Relaxed crystal structures

MoZn4In8Sn3Sb16 (P-4m2), relaxed in r2SCAN+rVV10:
{"group": "P-4m2", "cell": {"a": 9.029, "c": 12.752}, "sites": [["Mo", "1a", 0, 0, 0], ["Sn", "1b", 0.5, 0.5, 0], ["Zn", "2g", 0, 0.5, -0.0021], ["Zn", "1d", 0, 0, 0.5], ["Zn", "1c", 0.5, 0.5, 0.5], ["Sn", "2g", 0, 0.5, 0.4992], ["In", "8l", 0.2493, 0.2479, 0.2479], ["Sb", "4j", 0.2508, 0, 0.1128], ["Sb", "4k", 0.2367, 0.5, 0.1193], ["Sb", "4j", 0.2367, 0, 0.6207], ["Sb", "4k", 0.2617, 0.5, 0.6212]]}

MoZn4In7Sn4Sb16 (P-4), relaxed in r2SCAN+rVV10:
{"group": "P-4", "cell": {"a": 9.039, "c": 12.781}, "sites": [["Mo", "1a", 0, 0, 0], ["In", "1c", 0.5, 0.5, 0], ["In", "2g", 0, 0.5, 0.0006], ["In", "1b", 0, 0, 0.5], ["In", "1d", 0.5, 0.5, 0.5], ["In", "2g", 0, 0.5, 0.4993], ["Sn", "4h", 0.2473, 0.2485, 0.7519], ["Zn", "4h", 0.2501, 0.2498, 0.2494], ["Sb", "4h", 0.0151, 0.7595, 0.8763], ["Sb", "4h", 0.488, 0.7497, 0.8697], ["Sb", "4h", 0.9867, 0.7505, 0.3695], ["Sb", "4h", 0.512, 0.7512, 0.3691]]}

MoZn4In8Sn3Sb15Te (Pm), relaxed in r2SCAN+rVV10:
{"group": "Pm", "cell": {"a": 9.08, "b": 9.027, "c": 12.742, "beta": 89.51}, "sites": [["Mo", "1a", 1.0161, 0, 1.0066], ["Te", "1a", 0.2688, 0, 0.1227], ["Sn", "1b", 0.5017, 0.5, -0.0009], ["Zn", "1b", -0.0051, 0.5, 0.9937], ["Zn", "1a", 0.5099, 0, -0.0034], ["Zn", "1a", 0.0016, 0, 0.5009], ["Zn", "1b", 0.5023, 0.5, 0.5021], ["Sn", "1b", -0.0001, 0.5, 0.4979], ["Sn", "1a", 0.5, 0, 0.5032], ["In", "2c", 0.256, 0.2608, 0.2551], ["In", "2c", 0.7527, 0.2436, 0.2436], ["In", "2c", 0.241, 0.2511, 0.7532], ["In", "2c", 0.7528, 0.2498, 0.7528], ["Sb", "1a", 0.7528, 0, 0.1054], ["Sb", "2c", -0.0051, 0.2483, 0.8893], ["Sb", "1b", 0.2343, 0.5, 0.1147], ["Sb", "1b", 0.762, 0.5, 0.1192], ["Sb", "2c", 0.496, 0.2381, 0.878], ["Sb", "1a", 0.2356, 0, 0.622], ["Sb", "1a", 0.7632, 0, 0.6211], ["Sb", "2c", -0.0011, 0.235, 0.3776], ["Sb", "1b", 0.2602, 0.5, 0.62], ["Sb", "1b", 0.7389, 0.5, 0.6213], ["Sb", "2c", 0.5078, 0.2617, 0.3808]]}

TcZn3In8Sn4Sb16 (P-4m2), relaxed in r2SCAN+rVV10:
{"group": "P-4m2", "cell": {"a": 9.064, "c": 12.807}, "sites": [["Tc", "1a", 0, 0, 0], ["Zn", "1b", 0.5, 0.5, 0], ["Sn", "2g", 0, 0.5, -0.0011], ["Sn", "1d", 0, 0, 0.5], ["Sn", "1c", 0.5, 0.5, 0.5], ["Zn", "2g", 0, 0.5, 0.5013], ["In", "8l", 0.2482, 0.2513, 0.2496], ["Sb", "4j", 0.2287, 0, 0.1177], ["Sb", "4k", 0.262, 0.5, 0.1193], ["Sb", "4j", 0.2633, 0, 0.6191], ["Sb", "4k", 0.2365, 0.5, 0.6214]]}

MoZn4In8Sn3Sb15O (Pm), relaxed in r2SCAN+rVV10:
{"group": "Pm", "cell": {"a": 8.95, "b": 8.909, "c": 12.476, "beta": 89.4}, "sites": [["Mo", "1a", 1.058, 0, 1.0363], ["O", "1a", 0.2555, 0, 0.1205], ["Sn", "1b", 0.4996, 0.5, -0.0019], ["Zn", "1b", -0.0036, 0.5, 0.9923], ["Zn", "1a", 0.4593, 0, 0.0267], ["Zn", "1a", 0.0022, 0, 0.5], ["Zn", "1b", 0.4991, 0.5, 0.4934], ["Sn", "1b", 0.0063, 0.5, 0.4904], ["Sn", "1a", 0.5003, 0, 0.501], ["In", "2c", 0.2569, 0.2222, 0.23], ["In", "2c", 0.7549, 0.2371, 0.2393], ["In", "2c", 0.2405, 0.25, 0.7553], ["In", "2c", 0.7532, 0.2445, 0.7606], ["Sb", "1a", 0.7559, 0, 0.0939], ["Sb", "2c", 1.0005, 0.234, 0.8998], ["Sb", "1b", 0.2333, 0.5, 0.1156], ["Sb", "1b", 0.7615, 0.5, 0.1189], ["Sb", "2c", 0.4898, 0.2274, 0.8878], ["Sb", "1a", 0.2359, 0, 0.6216], ["Sb", "1a", 0.7637, 0, 0.621], ["Sb", "2c", 0.0056, 0.2281, 0.3698], ["Sb", "1b", 0.262, 0.5, 0.6203], ["Sb", "1b", 0.7394, 0.5, 0.6216], ["Sb", "2c", 0.5006, 0.2552, 0.3702]]}

MoZn4In7Sn4Sb15Br (P1), relaxed in r2SCAN+rVV10:
{"group": "P1", "cell": {"a": 9.066, "b": 8.983, "c": 12.595, "alpha": 90.91, "beta": 89.86, "gamma": 92.18}, "sites": [["Mo", "1a", -0.0199, 0.9313, 0.964], ["Br", "1a", 0.1037, 0.6857, 0.9031], ["In", "1a", 0.5028, 0.5044, -0.0066], ["In", "1a", 0.0122, 0.4359, 0.0269], ["In", "1a", 0.4778, 0.0014, 0.0076], ["In", "1a", -0.0152, 0.0038, 0.4996], ["In", "1a", 0.5212, 0.5077, 0.5056], ["In", "1a", -0.0112, 0.5045, 0.5073], ["In", "1a", 0.4909, -0.0016, 0.5032], ["Sn", "1a", 0.2448, 0.2398, 0.757], ["Sn", "1a", 0.7847, 0.8175, 0.7879], ["Sn", "1a", 0.2456, 0.7559, 0.2472], ["Sn", "1a", 0.7523, 0.2422, 0.2445], ["Zn", "1a", 0.2507, 0.236, 0.2549], ["Zn", "1a", 0.7561, 0.7598, 0.244], ["Zn", "1a", 0.2889, 0.7375, 0.7319], ["Zn", "1a", 0.7492, 0.277, 0.7469], ["Sb", "1a", 0.9735, 0.2082, 0.8748], ["Sb", "1a", 0.7581, 0.985, 0.108], ["Sb", "1a", 0.2061, 0.0086, 0.1167], ["Sb", "1a", 0.4987, 0.7584, 0.8684], ["Sb", "1a", 0.5113, 0.2455, 0.8703], ["Sb", "1a", 0.7513, 0.5118, 0.1282], ["Sb", "1a", 0.2702, 0.4789, 0.1413], ["Sb", "1a", 0.9852, 0.7483, 0.3704], ["Sb", "1a", 0.0095, 0.2551, 0.3714], ["Sb", "1a", 0.7396, 0.0328, 0.6306], ["Sb", "1a", 0.2344, 0.9795, 0.6297], ["Sb", "1a", 0.5142, 0.7541, 0.3647], ["Sb", "1a", 0.4938, 0.2473, 0.372], ["Sb", "1a", 0.7609, 0.5379, 0.6558], ["Sb", "1a", 0.2529, 0.4927, 0.6237]]}

MoZn4In7Sn4Sb15Br (P1), relaxed in r2SCANh:
{"group": "P1", "cell": {"a": 9.108, "b": 9.044, "c": 12.64, "alpha": 90.98, "beta": 89.9, "gamma": 92.09}, "sites": [["Mo", "1a", -0.0177, 0.9383, 0.9668], ["Br", "1a", 0.1073, 0.6921, 0.9112], ["In", "1a", 0.503, 0.504, -0.0058], ["In", "1a", 0.014, 0.4376, 0.0258], ["In", "1a", 0.4787, 0.0021, 0.0054], ["In", "1a", -0.0147, 0.0033, 0.5004], ["In", "1a", 0.5181, 0.5078, 0.5051], ["In", "1a", -0.0101, 0.5057, 0.5066], ["In", "1a", 0.493, 0, 0.5024], ["Sn", "1a", 0.2438, 0.2396, 0.7549], ["Sn", "1a", 0.7854, 0.8126, 0.7855], ["Sn", "1a", 0.2448, 0.7548, 0.2482], ["Sn", "1a", 0.7505, 0.242, 0.2454], ["Zn", "1a", 0.2476, 0.2383, 0.2563], ["Zn", "1a", 0.7549, 0.7563, 0.2434], ["Zn", "1a", 0.2909, 0.7385, 0.7327], ["Zn", "1a", 0.7468, 0.2752, 0.7458], ["Sb", "1a", 0.9763, 0.2115, 0.8735], ["Sb", "1a", 0.7568, 0.986, 0.1095], ["Sb", "1a", 0.2097, 0.0077, 0.119], ["Sb", "1a", 0.5006, 0.7575, 0.8695], ["Sb", "1a", 0.5069, 0.2472, 0.8697], ["Sb", "1a", 0.7527, 0.5071, 0.1276], ["Sb", "1a", 0.2699, 0.4801, 0.1418], ["Sb", "1a", 0.9855, 0.7488, 0.3704], ["Sb", "1a", 0.0056, 0.2546, 0.3726], ["Sb", "1a", 0.7398, 0.0301, 0.6307], ["Sb", "1a", 0.2367, 0.9802, 0.6289], ["Sb", "1a", 0.5115, 0.7539, 0.3656], ["Sb", "1a", 0.4928, 0.2483, 0.372], ["Sb", "1a", 0.7596, 0.536, 0.6528], ["Sb", "1a", 0.2523, 0.4936, 0.6243]]}

MoZn4In7Sn4Sb15I (P1), relaxed in r2SCAN+rVV10:
{"group": "P1", "cell": {"a": 11.737, "b": 8.999, "c": 12.599, "alpha": 91.06, "beta": 58.41, "gamma": 70.07}, "sites": [["Mo", "1a", 0.9744, 0.9455, -0.0241], ["I", "1a", 0.0984, 0.6274, 0.841], ["In", "1a", 0.4989, 0.254, 0.7477], ["In", "1a", 0.007, 0.4225, 0.0272], ["In", "1a", 0.5082, 0.7664, 0.7637], ["In", "1a", -0.0082, 0.0072, 0.5071], ["In", "1a", 0.4874, 0.2477, 0.2502], ["In", "1a", -0.0117, 0.5151, 0.5145], ["In", "1a", 0.4996, 0.7488, 0.25], ["Sn", "1a", 0.2484, 0.1199, 0.6345], ["Sn", "1a", 0.7694, 0.9317, 0.9059], ["Sn", "1a", 0.2459, 0.6349, 0.121], ["Sn", "1a", 0.7648, 0.3623, 0.3662], ["Zn", "1a", 0.2449, 0.102, 0.1246], ["Zn", "1a", 0.7588, 0.8827, 0.3628], ["Zn", "1a", 0.3126, 0.5964, 0.5788], ["Zn", "1a", 0.7487, 0.4035, 0.8731], ["Sb", "1a", 0.9757, 0.2182, 0.8849], ["Sb", "1a", 0.7593, 0.109, 0.2281], ["Sb", "1a", 0.2157, 0.8957, -0.0033], ["Sb", "1a", 0.517, 0.5055, 0.6201], ["Sb", "1a", 0.508, 0.4944, 0.1124], ["Sb", "1a", 0.7516, 0.6343, 0.2549], ["Sb", "1a", 0.2667, 0.3425, 0.0094], ["Sb", "1a", 0.9883, 0.7572, 0.3748], ["Sb", "1a", 0.0206, 0.2448, 0.3649], ["Sb", "1a", 0.7445, 0.1612, 0.7578], ["Sb", "1a", 0.2476, 0.8626, 0.5053], ["Sb", "1a", 0.5212, 0.9914, 0.6061], ["Sb", "1a", 0.4833, -0.0031, 0.1219], ["Sb", "1a", 0.7593, 0.6595, 0.7775], ["Sb", "1a", 0.2503, 0.3794, 0.5067]]}

MoZn4In8Sn3Sb15Te (Cm), relaxed in r2SCAN+rVV10:
{"group": "Im", "cell": {"a": 18.232, "b": 9.011, "c": 12.704, "beta": 89.6}, "sites": [["Mo", "2a", 0.0053, 0, 0.0142], ["Te", "2a", 0.1369, 0, 0.1177], ["Sn", "2a", 0.7519, 0, 0.5005], ["Zn", "2a", 0.4971, 0, 0.4938], ["Zn", "2a", 0.2607, 0, 0.9961], ["Zn", "2a", 0.001, 0, 0.5005], ["Zn", "2a", 0.7457, 0, 0.0038], ["Sn", "2a", 0.5014, 0, 0.9974], ["Sn", "2a", 0.2489, 0, 0.5021], ["In", "4b", 0.127, 0.2586, 0.2528], ["In", "4b", 0.8743, 0.2434, 0.2438], ["In", "4b", 0.1213, 0.2483, 0.7559], ["In", "4b", 0.8787, 0.2482, 0.7541], ["Sb", "2a", 0.871, 0, 0.1045], ["Sb", "4b", 0.9987, 0.2449, 0.8918], ["Sb", "2a", 0.6175, 0, 0.6135], ["Sb", "2a", 0.3805, 0, 0.6189], ["Sb", "4b", 0.2505, 0.2388, 0.8778], ["Sb", "2a", 0.1178, 0, 0.622], ["Sb", "2a", 0.882, 0, 0.6206], ["Sb", "4b", -0.0013, 0.2348, 0.3762], ["Sb", "2a", 0.6286, 0, 0.1244], ["Sb", "2a", 0.3729, 0, 0.1233], ["Sb", "4b", 0.2511, 0.2632, 0.381]]}

MoZn4In7Sn4Sb15Cl (P1), relaxed in r2SCAN+rVV10:
{"group": "P1", "cell": {"a": 11.766, "b": 8.983, "c": 12.497, "alpha": 90.58, "beta": 58, "gamma": 69.67}, "sites": [["Mo", "1a", 0.9837, 0.9333, -0.0315], ["Cl", "1a", 0.1061, 0.6427, 0.85], ["In", "1a", 0.5044, 0.2505, 0.7439], ["In", "1a", 0.011, 0.4399, 0.0122], ["In", "1a", 0.5104, 0.7631, 0.7617], ["In", "1a", -0.008, 0.0052, 0.5075], ["In", "1a", 0.4841, 0.2507, 0.2566], ["In", "1a", -0.0113, 0.5117, 0.5135], ["In", "1a", 0.4936, 0.7515, 0.2536], ["Sn", "1a", 0.2471, 0.1158, 0.6359], ["Sn", "1a", 0.7727, 0.9163, 0.9068], ["Sn", "1a", 0.2462, 0.6358, 0.1206], ["Sn", "1a", 0.7662, 0.3645, 0.3587], ["Zn", "1a", 0.2448, 0.1077, 0.1212], ["Zn", "1a", 0.7596, 0.883, 0.3606], ["Zn", "1a", 0.293, 0.6005, 0.6041], ["Zn", "1a", 0.7477, 0.3948, 0.8746], ["Sb", "1a", 0.9758, 0.2171, 0.8873], ["Sb", "1a", 0.7631, 0.1068, 0.2221], ["Sb", "1a", 0.2173, 0.897, -0.0046], ["Sb", "1a", 0.5179, 0.505, 0.618], ["Sb", "1a", 0.5054, 0.4952, 0.1153], ["Sb", "1a", 0.7525, 0.6405, 0.2476], ["Sb", "1a", 0.264, 0.3493, 0.0051], ["Sb", "1a", 0.9867, 0.7573, 0.3755], ["Sb", "1a", 0.0182, 0.2446, 0.3642], ["Sb", "1a", 0.7444, 0.1516, 0.7613], ["Sb", "1a", 0.2429, 0.8577, 0.5125], ["Sb", "1a", 0.5213, 0.9907, 0.6048], ["Sb", "1a", 0.4795, 0.0027, 0.1253], ["Sb", "1a", 0.758, 0.6517, 0.7788], ["Sb", "1a", 0.2434, 0.3832, 0.5171]]}

MoZn3In8Sn4Sb15Se (Cm), relaxed in r2SCAN+rVV10:
{"group": "Im", "cell": {"a": 17.702, "b": 8.953, "c": 13.075, "beta": 90.74}, "sites": [["Mo", "2a", 0.0388, 0, 0.0162], ["Se", "2a", 0.0813, 0, 0.1993], ["Sn", "2a", 0.2113, 0, -0.0124], ["Zn", "2a", 0.7528, 0, 0.4924], ["Sn", "2a", 0.4998, 0, 0.4987], ["Sn", "2a", 0.0008, 0, 0.5013], ["Sn", "2a", 0.7506, 0, 1.0057], ["Zn", "2a", 0.4781, 0, 1.0134], ["Zn", "2a", 0.2483, 0, 0.5032], ["In", "4b", 0.1231, 0.2725, 0.2666], ["In", "4b", 0.8787, 0.2444, 0.2455], ["In", "4b", 0.1277, 0.258, 0.7475], ["In", "4b", 0.8743, 0.2504, 0.7494], ["Sb", "2a", 0.8944, 0, 0.1097], ["Sb", "4b", 0.004, 0.2287, 0.8805], ["Sb", "4b", 0.2539, 0.2617, 0.8761], ["Sb", "2a", 0.3534, 0, 0.1199], ["Sb", "2a", 0.6111, 0, 0.1153], ["Sb", "2a", 0.6345, 0, 0.6168], ["Sb", "2a", 0.3697, 0, 0.6207], ["Sb", "2a", 0.132, 0, 0.6244], ["Sb", "2a", 0.8689, 0, 0.6204], ["Sb", "4b", 0.9952, 0.2717, 0.3904], ["Sb", "4b", 0.2531, 0.2386, 0.3858]]}
